Relaxed surfaces of ScMnPt2 (P4/mmm)

Miller indices refer to the conventional cell with roughly a = 4.1 Å, c = 3.8 Å. A slab's termination, or an adsorbate's site, needn't be the most stable one. Unless it was free, the lattice is the bulk crystal's, which may come from another functional.

A (111) slab with H added as an adsorbate (1 H, 8 Mn, 16 Pt and 8 Sc atoms, net moment 0.1 μB), relaxed in RPBE with the first 16 atoms held:
33
Lattice="5.9621 0 0 0 9.5241 0 0 0 21.8741" pbc="T T F"
Sc 0 0.43 6.081
Sc 2.981 5.192 6.081
Mn 2.981 0.451 6.238
Mn 0 5.213 6.238
Pt 1.491 2.821 6.271
Pt 4.471 2.821 6.271
Pt 1.49 7.583 6.271
Pt 4.472 7.583 6.271
Pt 1.457 0.552 8.498
Pt 4.505 0.552 8.498
Sc 0 2.963 8.511
Mn 2.981 2.955 8.494
Pt 1.524 5.314 8.498
Pt 4.438 5.314 8.498
Mn 0 7.717 8.494
Sc 2.981 7.725 8.511
Sc 2.965 0.995 10.844
Mn 5.961 0.989 10.845
Pt 1.515 3.413 10.885
Pt 4.444 3.356 10.925
Mn 2.986 5.753 10.869
Sc 5.958 5.758 10.851
Pt 1.468 8.169 10.885
Pt 4.501 8.177 10.882
Pt 1.469 1.248 13.072
Pt 4.481 1.315 13.115
Pt 1.489 5.994 13.094
Pt 4.466 5.986 13.092
Mn 2.977 8.358 13.143
Mn 0.006 3.637 13.171
Sc 2.973 3.64 13.309
Sc 0 8.363 13.274
H 4.268 0.037 14.23

A (111) slab with H added as an adsorbate (1 H, 8 Mn, 16 Pt and 8 Sc atoms, net moment 0.2 μB), relaxed in RPBE with the first 16 atoms held:
33
Lattice="5.9621 0 0 0 9.5241 0 0 0 21.8741" pbc="T T F"
Sc 0 0.43 6.081
Sc 2.981 5.192 6.081
Mn 2.981 0.451 6.238
Mn 0 5.213 6.238
Pt 1.491 2.821 6.271
Pt 4.471 2.821 6.271
Pt 1.49 7.583 6.271
Pt 4.472 7.583 6.271
Pt 1.457 0.552 8.498
Pt 4.505 0.552 8.498
Sc 0 2.963 8.511
Mn 2.981 2.955 8.494
Pt 1.524 5.314 8.498
Pt 4.438 5.314 8.498
Mn 0 7.717 8.494
Sc 2.981 7.725 8.511
Mn 0 0.989 10.868
Sc 2.981 0.986 10.85
Pt 1.526 3.414 10.888
Pt 4.436 3.414 10.888
Mn 2.981 5.749 10.852
Sc 0 5.752 10.863
Pt 1.459 8.145 10.886
Pt 4.503 8.145 10.886
Pt 1.492 1.144 13.099
Pt 4.47 1.144 13.099
Mn 0 3.468 13.113
Pt 1.537 5.917 13.154
Pt 4.425 5.917 13.154
Mn 2.981 8.306 13.154
Sc 2.981 3.519 13.309
Sc 0 8.341 13.292
H 0 6.059 14.106

A (111) slab with H added as an adsorbate (1 H, 8 Mn, 16 Pt and 8 Sc atoms, net moment 0.2 μB), relaxed in RPBE with the first 16 atoms held:
33
Lattice="5.9621 0 0 0 9.5241 0 0 0 21.8741" pbc="T T F"
Sc 0 0.43 6.081
Sc 2.981 5.192 6.081
Mn 2.981 0.451 6.238
Mn 0 5.213 6.238
Pt 1.491 2.821 6.271
Pt 4.471 2.821 6.271
Pt 1.49 7.583 6.271
Pt 4.472 7.583 6.271
Pt 1.457 0.552 8.498
Pt 4.505 0.552 8.498
Sc 0 2.963 8.511
Mn 2.981 2.955 8.494
Pt 1.524 5.314 8.498
Pt 4.438 5.314 8.498
Mn 0 7.717 8.494
Sc 2.981 7.725 8.511
Mn 0.001 1.004 10.876
Sc 2.99 0.994 10.851
Pt 1.524 3.399 10.871
Pt 4.431 3.436 10.888
Sc 0.004 5.757 10.854
Mn 2.978 5.764 10.876
Pt 1.471 8.163 10.896
Pt 4.509 8.156 10.877
Pt 1.485 1.114 13.094
Pt 4.472 1.134 13.096
Mn 5.952 3.497 13.131
Pt 1.467 5.87 13.092
Pt 4.434 5.82 13.16
Mn 2.984 8.272 13.166
Sc 2.97 3.496 13.309
Sc 5.948 8.285 13.296
H 4.258 7.212 14.239

A (111) slab (8 Mn, 16 Pt and 8 Sc atoms), relaxed in RPBE with the first 16 atoms held:
32
Lattice="5.9621 0 0 0 9.5241 0 0 0 21.8741" pbc="T T F"
Sc 0 0.43 6.081
Sc 2.981 5.192 6.081
Mn 2.981 0.451 6.238
Mn 0 5.213 6.238
Pt 1.491 2.821 6.271
Pt 4.471 2.821 6.271
Pt 1.49 7.583 6.271
Pt 4.472 7.583 6.271
Pt 1.457 0.552 8.498
Pt 4.505 0.552 8.498
Sc 0 2.963 8.511
Mn 2.981 2.955 8.494
Pt 1.524 5.314 8.498
Pt 4.438 5.314 8.498
Mn 0 7.717 8.494
Sc 2.981 7.725 8.511
Mn 0.001 0.996 10.88
Sc 2.98 0.981 10.86
Pt 1.526 3.397 10.879
Pt 4.435 3.395 10.879
Sc 0 5.743 10.86
Mn 2.981 5.758 10.88
Pt 1.456 8.158 10.878
Pt 4.507 8.16 10.88
Pt 1.494 1.142 13.103
Pt 4.47 1.143 13.104
Mn 5.961 3.51 13.139
Pt 1.49 5.904 13.103
Pt 4.474 5.903 13.103
Mn 2.982 8.273 13.139
Sc 2.981 3.536 13.295
Sc 0.001 8.297 13.296
